Relaxed structures from a DFT study of Hf(NEtMe)4 adsorbed on amorphous HfO2 with 6.7 OH per nm²

They can include metastable forms and reference structures, such as a clean host or a free molecule. Learned potentials proposed many of the starting structures, and made any amorphous part.

A slab (C12H60Hf57N4O126), relaxed in r2SCAN+rVV10 with the first 98 atoms held:
259
Lattice="15.2472 0 0 -0.319 15.6743 0 0 0 37" pbc="T T F"
H 7.604 2.005 5
H -0.179 9.842 5
O 8.225 2.324 5.655
O 0.442 10.161 5.655
H 1.45 0.731 6.021
H 4.524 0.803 6.006
H 8.914 8.568 6.021
H 11.988 8.641 6.006
O 8.821 7.727 6.479
O 1.038 15.564 6.479
O 3.826 1.022 6.627
O 11.291 8.86 6.627
H 10.919 1.131 6.691
H 3.136 8.968 6.691
O 7.547 5.319 6.869
O -0.236 13.156 6.869
O 5.129 7.232 7.066
O 12.593 15.069 7.066
Hf 7.816 3.453 7.209
H 10.625 4.383 7.22
Hf 0.033 11.29 7.209
H 2.842 12.22 7.22
O 5.897 3.012 7.3
O 10.089 3.586 7.311
O 13.361 10.85 7.3
O 2.306 11.423 7.311
O 10.721 0.922 7.61
Hf 7.031 7.106 7.559
O 2.938 8.759 7.61
Hf 14.495 14.944 7.559
O 2.511 3.734 7.75
O 9.975 11.571 7.75
O 11.856 6.194 7.916
Hf 10.344 7.409 7.914
O 4.073 14.031 7.916
Hf 2.561 15.247 7.914
Hf 4.123 2.649 7.981
H 1.353 7.215 7.958
Hf 11.587 10.486 7.981
H 8.817 15.052 7.958
O 14.827 1.235 8.287
O 7.044 9.072 8.287
O 0.89 6.638 8.578
O 8.354 14.475 8.578
O 14.596 4.25 8.751
Hf 4.214 7.455 8.782
O 6.813 12.088 8.751
Hf 11.678 15.292 8.782
O 8.764 6.704 8.932
O 0.981 14.541 8.932
Hf 10.463 2.474 9.042
Hf 2.68 10.312 9.042
O 3.262 1.059 9.13
O 8.433 2.797 9.117
Hf 1.417 4.688 9.109
O 10.726 8.896 9.13
O 0.65 10.634 9.117
Hf 8.881 12.526 9.109
Hf 13.088 5.505 9.356
O 3.423 5.713 9.389
O 6.07 6.754 9.431
Hf 5.305 13.342 9.356
O 10.887 13.55 9.389
O 13.534 14.591 9.431
O 11.571 4.074 9.567
O 3.788 11.911 9.567
O 12.37 1.489 9.836
Hf 14.381 2.308 9.78
O 4.587 9.326 9.836
Hf 6.598 10.145 9.78
O 4.514 3.097 9.872
O 11.978 10.934 9.872
O 10.217 0.44 9.973
O 13.995 7.212 9.951
O 2.434 8.277 9.973
O 6.212 15.049 9.951
O 1.076 2.909 10.215
O 8.54 10.746 10.215
O 6.831 4.718 10.661
Hf 7.788 6.702 10.7
Hf 0.68 7.495 10.69
O 14.295 12.555 10.661
Hf 0.005 14.54 10.7
Hf 8.144 15.332 10.69
Hf 4.758 4.939 10.828
Hf 12.222 12.776 10.828
Hf 2.804 2.056 10.92
Hf 10.268 9.893 10.92
O 0.854 5.526 10.956
O 8.318 13.363 10.956
O 11.955 6.266 11.061
O 4.172 14.104 11.061
O 10.081 2.694 11.168
Hf 8.046 3.218 11.179
O 13.575 4.257 11.203
O 2.298 10.531 11.168
Hf 0.263 11.055 11.179
O 5.792 12.095 11.203
O 1.748 0.349 11.339
O 14.614 0.886 11.258
O 7.278 1.348 11.33
O 9.197 8.184 11.333
O 6.806 8.727 11.266
O 14.745 9.184 11.329
O 1.413 13.024 11.548
O 3.049 4.079 11.598
Hf 11.331 4.374 11.633
O 9.182 5.19 11.553
O 10.501 11.923 11.574
Hf 3.521 12.231 11.631
Hf 3.594 8.734 11.745
Hf 5.351 15.654 11.74
Hf 11.324 0.856 11.793
O 4.585 6.866 11.791
Hf 13.143 7.796 11.777
O 12.065 14.717 11.788
O 4.199 1.235 12.168
O 11.691 9.092 12.152
O 12.127 2.599 12.505
O 1.854 7.917 12.469
O 4.344 10.472 12.505
O 9.305 15.672 12.514
Hf 14.961 4.735 12.606
O 14.566 6.737 12.6
Hf 7.167 12.579 12.611
O 6.721 14.571 12.604
O 7.338 6.663 12.728
O 14.825 14.503 12.725
O 5.152 4.568 12.912
O 12.629 12.379 12.883
Hf 0.578 0.939 12.987
Hf 8.034 8.772 12.986
O 2.183 2.287 13.248
O 7.89 3.557 13.247
O 9.645 10.109 13.21
O 0.114 11.415 13.246
O 14.927 2.772 13.259
O 7.143 10.611 13.251
O 10.695 4.799 13.518
Hf 10.54 12.051 13.55
O 2.931 12.677 13.528
Hf 3.078 4.223 13.584
Hf 8.743 5.516 13.744
Hf 5.47 6.696 13.75
Hf 12.95 14.54 13.73
O 1.388 5.278 13.805
O 4.04 8.381 13.833
O 8.845 13.11 13.779
Hf 0.959 13.349 13.755
H 7.22 15.078 13.846
O 11.797 0.532 13.904
H 15.011 7.155 13.922
O 5.91 1.391 14
O 13.432 9.245 14.006
O 13.408 4.515 14.061
O 9.447 7.583 14.056
Hf 11.135 8.864 14.145
Hf 5.355 10.156 14.15
O 5.643 12.338 14.137
O 1.664 15.43 14.075
Hf 3.66 1.037 14.173
Hf 13.134 2.321 14.151
O 12.259 7.1 14.232
O 14.257 0.592 14.384
Hf 6.188 3.435 14.358
Hf 2.197 7.301 14.377
O 6.471 8.422 14.398
Hf 13.649 11.272 14.359
O 4.446 14.934 14.386
O 11.24 13.759 14.525
O 3.736 5.952 14.621
Hf 9.647 15.041 14.553
O 4.116 3.049 14.831
O 0.133 7.409 14.843
O 11.574 10.86 14.785
O 14.277 13.219 14.849
O 7.562 15.318 14.786
O 6.811 5.362 14.858
Hf 11.887 5.309 15.057
Hf 4.082 13.091 15.116
H 8.641 11.439 15.602
H 9.333 1.744 15.682
O 12.053 3.185 15.733
O 9.769 5.301 15.676
O 4.201 10.935 15.72
O 1.971 13.123 15.707
Hf 6.228 0.309 15.758
Hf 13.744 8.189 15.794
O 9.92 1.019 15.931
O 2.324 8.546 15.941
H 3.479 10.337 15.999
O 6.789 2.401 16.098
H 11.354 2.645 16.136
O 11.667 8.696 16.224
O 14.11 10.314 16.171
H 7.47 13.551 16.229
O 4.216 0.92 16.272
H 12.29 0.514 16.411
H 9.381 5.702 16.459
H 1.556 8.613 16.528
H 10.782 12.336 16.522
H 1.567 13.543 16.471
H 4.15 1.816 16.62
O 13.008 6.271 16.584
H 11.588 9.575 16.613
C 8.35 11.668 16.63
N 9.453 14.016 16.68
O 5.172 14.081 16.665
H 7.356 11.232 16.782
H 7.155 2.684 16.942
C 8.248 13.174 16.886
H 14.572 10.502 16.991
C 10.626 13.237 17.122
H 11.536 13.823 17.051
H 9.03 11.159 17.314
H 5.704 13.623 17.322
C 12.729 0.415 17.406
H 13.087 15.223 17.365
O 7.436 0.268 17.49
H 13.124 6.063 17.512
O 14.862 8.282 17.479
H 13.362 1.302 17.581
H 10.889 4.421 17.753
H 7.894 13.285 17.929
H -0.097 7.504 17.96
Hf 9.651 0.34 18.057
H 10.523 12.91 18.163
H 6.858 15.305 18.166
H 7.938 3.908 18.322
N 11.69 0.291 18.404
H 7.217 2.33 18.73
N 9.32 2.319 18.733
C 10.633 4.483 18.811
C 8.058 2.997 18.936
H 9.764 5.136 18.917
H 11.316 2.519 19.29
H 11.461 4.958 19.346
C 10.388 3.083 19.373
H 13.733 14.678 19.405
C 12.253 0.199 19.747
H 10.038 13.483 19.835
H 12.286 13.728 19.751
N 8.655 15.064 19.79
H 7.321 0.655 20.049
H 12.853 1.103 19.96
H 7.94 3.328 19.982
C 12.816 14.65 19.996
H 8.431 13.045 20.427
C 9.18 13.854 20.391
H 11.428 0.202 20.464
H 10.171 3.19 20.452
C 7.615 15.637 20.636
H 13.105 14.608 21.049
H 6.934 14.84 20.982
H 9.522 14.017 21.423
H 9.1 1.55 21.509
C 8.468 0.727 21.846
H 7.649 1.137 22.441
H 9.063 0.085 22.498

A slab (C12H60Hf57N4O126), relaxed in r2SCAN+rVV10 with the first 98 atoms held:
259
Lattice="15.2472 0 0 -0.319 15.6743 0 0 0 37" pbc="T T F"
H 7.604 2.005 5
H -0.179 9.842 5
O 8.225 2.324 5.655
O 0.442 10.161 5.655
H 1.45 0.731 6.021
H 4.524 0.803 6.006
H 8.914 8.568 6.021
H 11.988 8.641 6.006
O 8.821 7.727 6.479
O 1.038 15.564 6.479
O 3.826 1.022 6.627
O 11.291 8.86 6.627
H 10.919 1.131 6.691
H 3.136 8.968 6.691
O 7.547 5.319 6.869
O -0.236 13.156 6.869
O 5.129 7.232 7.066
O 12.593 15.069 7.066
Hf 7.816 3.453 7.209
H 10.625 4.383 7.22
Hf 0.033 11.29 7.209
H 2.842 12.22 7.22
O 5.897 3.012 7.3
O 10.089 3.586 7.311
O 13.361 10.85 7.3
O 2.306 11.423 7.311
O 10.721 0.922 7.61
Hf 7.031 7.106 7.559
O 2.938 8.759 7.61
Hf 14.495 14.944 7.559
O 2.511 3.734 7.75
O 9.975 11.571 7.75
O 11.856 6.194 7.916
Hf 10.344 7.409 7.914
O 4.073 14.031 7.916
Hf 2.561 15.247 7.914
Hf 4.123 2.649 7.981
H 1.353 7.215 7.958
Hf 11.587 10.486 7.981
H 8.817 15.052 7.958
O 14.827 1.235 8.287
O 7.044 9.072 8.287
O 0.89 6.638 8.578
O 8.354 14.475 8.578
O 14.596 4.25 8.751
Hf 4.214 7.455 8.782
O 6.813 12.088 8.751
Hf 11.678 15.292 8.782
O 8.764 6.704 8.932
O 0.981 14.541 8.932
Hf 10.463 2.474 9.042
Hf 2.68 10.312 9.042
O 3.262 1.059 9.13
O 8.433 2.797 9.117
Hf 1.417 4.688 9.109
O 10.726 8.896 9.13
O 0.65 10.634 9.117
Hf 8.881 12.526 9.109
Hf 13.088 5.505 9.356
O 3.423 5.713 9.389
O 6.07 6.754 9.431
Hf 5.305 13.342 9.356
O 10.887 13.55 9.389
O 13.534 14.591 9.431
O 11.571 4.074 9.567
O 3.788 11.911 9.567
O 12.37 1.489 9.836
Hf 14.381 2.308 9.78
O 4.587 9.326 9.836
Hf 6.598 10.145 9.78
O 4.514 3.097 9.872
O 11.978 10.934 9.872
O 10.217 0.44 9.973
O 13.995 7.212 9.951
O 2.434 8.277 9.973
O 6.212 15.049 9.951
O 1.076 2.909 10.215
O 8.54 10.746 10.215
O 6.831 4.718 10.661
Hf 7.788 6.702 10.7
Hf 0.68 7.495 10.69
O 14.295 12.555 10.661
Hf 0.005 14.54 10.7
Hf 8.144 15.332 10.69
Hf 4.758 4.939 10.828
Hf 12.222 12.776 10.828
Hf 2.804 2.056 10.92
Hf 10.268 9.893 10.92
O 0.854 5.526 10.956
O 8.318 13.363 10.956
O 11.955 6.266 11.061
O 4.172 14.104 11.061
O 10.081 2.694 11.168
Hf 8.046 3.218 11.179
O 13.575 4.257 11.203
O 2.298 10.531 11.168
Hf 0.263 11.055 11.179
O 5.792 12.095 11.203
O 1.737 0.348 11.336
O 14.596 0.889 11.265
O 7.279 1.346 11.329
O 9.195 8.19 11.327
O 6.807 8.727 11.267
O 14.742 9.185 11.327
O 9.19 5.185 11.544
O 1.407 13.026 11.549
O 3.048 4.079 11.592
Hf 11.306 4.393 11.633
O 10.511 11.917 11.595
Hf 3.526 12.229 11.633
Hf 11.372 0.89 11.745
Hf 3.593 8.728 11.742
O 4.584 6.864 11.788
Hf 13.144 7.806 11.76
O 12.051 14.701 11.791
Hf 5.361 15.64 11.766
O 4.219 1.245 12.161
O 11.678 9.076 12.157
O 9.628 0.075 12.467
O 12.132 2.624 12.489
O 1.844 7.917 12.464
O 4.352 10.462 12.489
Hf 14.943 4.733 12.617
O 14.538 6.735 12.608
Hf 7.172 12.568 12.609
O 6.761 14.567 12.603
O 7.345 6.658 12.731
O 14.809 14.497 12.728
O 5.151 4.566 12.924
O 12.617 12.399 12.916
Hf 0.574 0.931 12.991
Hf 8.04 8.768 12.987
O 2.187 2.274 13.231
O 9.652 10.112 13.236
O 0.101 11.405 13.244
O 14.933 2.768 13.26
O 7.88 3.576 13.252
O 7.149 10.604 13.262
O 10.7 4.813 13.525
O 2.909 12.635 13.529
Hf 3.08 4.212 13.576
Hf 10.545 12.048 13.58
Hf 5.472 6.682 13.748
O 11.812 0.539 13.835
O 1.386 5.273 13.799
Hf 8.743 5.508 13.769
O 4.033 8.376 13.832
O 8.851 13.108 13.803
Hf 0.952 13.345 13.758
Hf 12.934 14.524 13.751
H 14.993 7.154 13.925
H 7.214 14.998 13.921
O 5.952 1.402 14.019
O 9.46 7.582 14.034
O 13.402 9.224 14.012
Hf 13.133 2.316 14.139
O 13.404 4.496 14.096
Hf 5.349 10.15 14.14
O 5.631 12.333 14.093
O 1.663 15.42 14.067
Hf 3.673 1.022 14.161
Hf 11.145 8.861 14.162
O 12.242 7.081 14.336
O 4.466 14.923 14.291
O 14.25 0.58 14.393
Hf 6.191 3.419 14.4
Hf 2.185 7.289 14.366
O 6.468 8.417 14.395
Hf 13.652 11.258 14.375
Hf 9.656 15.118 14.375
O 3.728 5.948 14.617
O 11.2 13.778 14.618
O 4.105 3.028 14.82
O 0.122 7.403 14.844
O 11.577 10.868 14.821
O 7.586 15.245 14.84
O 6.804 5.376 14.877
O 14.28 13.204 14.858
Hf 11.854 5.266 15.105
Hf 4.094 13.114 15.08
O 12.008 3.103 15.715
O 9.761 5.324 15.698
O 4.211 10.944 15.71
O 1.987 13.15 15.706
Hf 6.265 0.33 15.808
Hf 13.722 8.147 15.807
O 2.313 8.516 15.946
O 10.108 0.636 15.974
H 11.293 2.516 16.023
H 3.479 10.36 15.988
O 4.199 0.865 16.25
O 6.668 2.449 16.206
O 14.138 10.277 16.163
H 8.907 7.769 16.309
O 11.665 8.715 16.255
H 9.317 5.625 16.522
H 1.543 8.571 16.531
H 1.603 13.62 16.451
H 9.333 0.708 16.55
H 4.13 1.755 16.615
O 12.999 6.227 16.629
H 7.227 7.416 16.601
H 11.606 9.603 16.627
O 5.193 14.077 16.613
H 3.826 4.988 16.772
H 4.587 7.324 16.986
H 7.582 9.775 16.991
H 14.61 10.455 16.98
H 7.033 2.76 17.067
H 9.583 3.132 17.117
C 8.155 7.701 17.104
O 7.392 0.289 17.49
H 13.284 5.939 17.497
O 14.848 8.241 17.493
H 5.402 13.862 17.523
H 4.713 3.744 17.646
C 7.996 9.084 17.731
C 4.237 4.722 17.752
H 7.386 15.126 17.842
N 8.512 6.628 18.035
C 4.751 7.079 18.049
H -0.13 7.486 18.018
H 10.593 7.05 18.085
H 8.952 9.494 18.063
C 9.914 3.18 18.156
N 5.211 5.704 18.191
H 10.816 2.576 18.263
H 10.174 4.22 18.369
H 2.625 6.849 18.404
H 5.551 7.749 18.395
H 3.4 4.611 18.456
H 7.322 9.067 18.593
H 3.237 8.461 18.734
C 9.742 6.905 18.767
C 3.473 7.399 18.818
H 8.647 1.606 18.854
N 7.572 3.394 18.904
Hf 7.084 5.398 18.88
C 8.824 2.666 19.07
H 6.206 1.798 19.228
H 9.986 6.074 19.436
H 9.665 7.801 19.396
C 6.508 2.75 19.682
H 5.616 3.388 19.741
H 3.573 7.136 19.873
H 9.151 2.721 20.123
H 6.828 2.553 20.715
N 7.083 5.915 20.847
H 5.649 7.424 20.783
H 8.782 4.724 21.184
C 6.131 6.777 21.523
H 4.477 5.391 21.598
C 8.08 5.357 21.738
H 8.669 6.145 22.231
H 6.666 7.448 22.213
C 5.049 6.016 22.287
H 7.647 4.727 22.527
H 4.36 6.705 22.782
H 5.481 5.37 23.052

A slab (C12H60Hf57N4O126), relaxed in r2SCAN+rVV10 with the first 98 atoms held:
259
Lattice="15.2472 0 0 -0.319 15.6743 0 0 0 37" pbc="T T F"
H 7.604 2.005 5
H -0.179 9.842 5
O 8.225 2.324 5.655
O 0.442 10.161 5.655
H 1.45 0.731 6.021
H 4.524 0.803 6.006
H 8.914 8.568 6.021
H 11.988 8.641 6.006
O 8.821 7.727 6.479
O 1.038 15.564 6.479
O 3.826 1.022 6.627
O 11.291 8.86 6.627
H 10.919 1.131 6.691
H 3.136 8.968 6.691
O 7.547 5.319 6.869
O -0.236 13.156 6.869
O 5.129 7.232 7.066
O 12.593 15.069 7.066
Hf 7.816 3.453 7.209
H 10.625 4.383 7.22
Hf 0.033 11.29 7.209
H 2.842 12.22 7.22
O 5.897 3.012 7.3
O 10.089 3.586 7.311
O 13.361 10.85 7.3
O 2.306 11.423 7.311
O 10.721 0.922 7.61
Hf 7.031 7.106 7.559
O 2.938 8.759 7.61
Hf 14.495 14.944 7.559
O 2.511 3.734 7.75
O 9.975 11.571 7.75
O 11.856 6.194 7.916
Hf 10.344 7.409 7.914
O 4.073 14.031 7.916
Hf 2.561 15.247 7.914
Hf 4.123 2.649 7.981
H 1.353 7.215 7.958
Hf 11.587 10.486 7.981
H 8.817 15.052 7.958
O 14.827 1.235 8.287
O 7.044 9.072 8.287
O 0.89 6.638 8.578
O 8.354 14.475 8.578
O 14.596 4.25 8.751
Hf 4.214 7.455 8.782
O 6.813 12.088 8.751
Hf 11.678 15.292 8.782
O 8.764 6.704 8.932
O 0.981 14.541 8.932
Hf 10.463 2.474 9.042
Hf 2.68 10.312 9.042
O 3.262 1.059 9.13
O 8.433 2.797 9.117
Hf 1.417 4.688 9.109
O 10.726 8.896 9.13
O 0.65 10.634 9.117
Hf 8.881 12.526 9.109
Hf 13.088 5.505 9.356
O 3.423 5.713 9.389
O 6.07 6.754 9.431
Hf 5.305 13.342 9.356
O 10.887 13.55 9.389
O 13.534 14.591 9.431
O 11.571 4.074 9.567
O 3.788 11.911 9.567
O 12.37 1.489 9.836
Hf 14.381 2.308 9.78
O 4.587 9.326 9.836
Hf 6.598 10.145 9.78
O 4.514 3.097 9.872
O 11.978 10.934 9.872
O 10.217 0.44 9.973
O 13.995 7.212 9.951
O 2.434 8.277 9.973
O 6.212 15.049 9.951
O 1.076 2.909 10.215
O 8.54 10.746 10.215
O 6.831 4.718 10.661
Hf 7.788 6.702 10.7
Hf 0.68 7.495 10.69
O 14.295 12.555 10.661
Hf 0.005 14.54 10.7
Hf 8.144 15.332 10.69
Hf 4.758 4.939 10.828
Hf 12.222 12.776 10.828
Hf 2.804 2.056 10.92
Hf 10.268 9.893 10.92
O 0.854 5.526 10.956
O 8.318 13.363 10.956
O 11.955 6.266 11.061
O 4.172 14.104 11.061
O 10.081 2.694 11.168
Hf 8.046 3.218 11.179
O 13.575 4.257 11.203
O 2.298 10.531 11.168
Hf 0.263 11.055 11.179
O 5.792 12.095 11.203
O 1.742 0.346 11.343
O 14.598 0.889 11.264
O 7.283 1.352 11.336
O 9.209 8.185 11.341
O 6.82 8.719 11.262
O 14.743 9.183 11.332
O 1.404 13.03 11.54
O 3.048 4.087 11.595
Hf 11.309 4.388 11.633
O 9.196 5.192 11.558
O 10.515 11.914 11.597
Hf 3.521 12.234 11.643
Hf 11.37 0.883 11.748
Hf 3.592 8.728 11.745
O 4.592 6.863 11.796
Hf 13.145 7.799 11.772
O 12.054 14.703 11.812
Hf 5.345 15.621 11.803
O 4.239 1.291 12.135
O 11.692 9.092 12.161
O 9.643 0.066 12.459
O 12.136 2.614 12.496
O 1.849 7.911 12.468
O 4.36 10.46 12.484
Hf 14.966 4.731 12.601
O 14.554 6.729 12.603
Hf 7.175 12.568 12.596
O 6.817 14.584 12.579
O 7.352 6.658 12.733
O 14.814 14.499 12.732
O 5.161 4.56 12.922
O 12.623 12.389 12.914
Hf 0.572 0.932 12.988
Hf 8.044 8.764 12.994
O 2.184 2.277 13.219
O 9.66 10.11 13.242
O 0.109 11.415 13.247
O 14.927 2.766 13.265
O 7.895 3.565 13.253
O 7.168 10.604 13.251
O 10.695 4.771 13.54
O 2.909 12.635 13.521
Hf 3.09 4.214 13.579
Hf 10.564 12.03 13.58
O 1.395 5.269 13.801
Hf 8.737 5.501 13.761
Hf 5.477 6.686 13.754
O 4.036 8.378 13.835
O 8.886 13.129 13.775
Hf 0.989 13.349 13.755
Hf 12.955 14.519 13.762
H 7.272 15.11 13.814
O 11.78 0.545 13.883
H 15.012 7.146 13.92
O 5.946 1.39 13.998
O 13.432 9.24 14.018
Hf 3.672 1.014 14.118
Hf 13.133 2.326 14.145
O 13.416 4.501 14.079
O 9.457 7.583 14.073
Hf 5.359 10.167 14.135
O 5.668 12.341 14.079
O 4.457 14.925 14.063
O 1.655 15.43 14.072
O 12.264 7.093 14.25
Hf 11.145 8.862 14.159
O 14.238 0.588 14.398
Hf 6.193 3.402 14.379
Hf 2.206 7.29 14.376
O 6.471 8.423 14.393
Hf 13.667 11.27 14.376
Hf 9.67 15.055 14.359
O 3.744 5.942 14.624
O 11.23 13.749 14.634
O 4.115 3.027 14.82
O 0.136 7.399 14.84
O 11.591 10.855 14.828
O 7.637 15.348 14.752
O 6.829 5.359 14.865
O 14.278 13.216 14.868
Hf 11.893 5.311 15.062
Hf 4.157 13.164 15.099
Hf 6.255 0.226 15.743
O 9.797 5.337 15.715
O 4.236 10.98 15.696
O 2.026 13.185 15.703
O 12.057 3.163 15.76
Hf 13.758 8.178 15.797
O 2.324 8.501 15.962
H 3.499 10.415 15.99
H 11.307 2.684 16.136
H 8.149 11.295 16.115
O 10.03 0.219 16.227
O 4.219 0.872 16.202
O 6.662 2.397 16.191
O 11.682 8.684 16.242
O 14.14 10.299 16.179
H 9.287 12.637 16.31
H 9.433 5.865 16.432
H 1.646 13.67 16.441
H 4.198 1.806 16.45
H 1.55 8.572 16.541
O 5.174 14.161 16.481
O 13.027 6.255 16.593
H 11.616 9.571 16.615
H 10.766 0.052 16.821
C 8.805 11.805 16.826
H 7.21 2.659 16.933
H 8.484 0.244 17.041
H 14.629 10.478 16.986
H 9.583 11.105 17.137
O 7.571 0.104 17.413
H 9.49 2.334 17.43
H 13.288 5.987 17.474
O 14.884 8.263 17.484
H 7.11 12.833 17.635
H -0.053 7.487 17.954
C 8.012 12.331 18.019
H 9.088 3.933 18.089
H 5.25 14.42 18.137
C 9.467 2.938 18.34
H 2.955 15.481 18.276
H 7.665 11.47 18.62
H 10.738 12.574 18.586
H 10.493 3.056 18.697
H 5.41 0.96 18.918
N 8.75 13.269 18.857
H 7.564 2.201 19.014
N 5.406 14.592 19.159
C 3.49 0.078 19.311
C 8.59 2.263 19.396
C 9.995 12.753 19.374
Hf 7.67 14.895 19.358
C 4.994 0.151 19.528
H 3.044 1.056 19.499
H 3.913 13.121 19.538
H 5.583 12.562 19.685
N 9.025 0.935 19.786
H 9.848 11.802 19.911
C 4.914 13.403 19.874
H 2.698 15.038 19.984
H 10.429 13.466 20.079
H 11.081 1.313 20.205
H 8.539 2.91 20.288
H 5.223 0.375 20.575
C 10.158 0.961 20.687
H 4.903 13.597 20.946
H 7.66 12.367 21.115
H 10.032 15.633 21.076
N 7.493 14.423 21.377
H 9.971 1.616 21.553
H 7.373 0.724 21.93
C 7.555 13.083 21.936
H 6.608 12.833 22.448
H 9.66 13.101 22.447
C 7.126 15.404 22.379
H 6.152 15.172 22.846
C 8.704 12.863 22.919
H 8.733 11.82 23.245
H 7.857 15.476 23.196
H 8.603 13.482 23.811
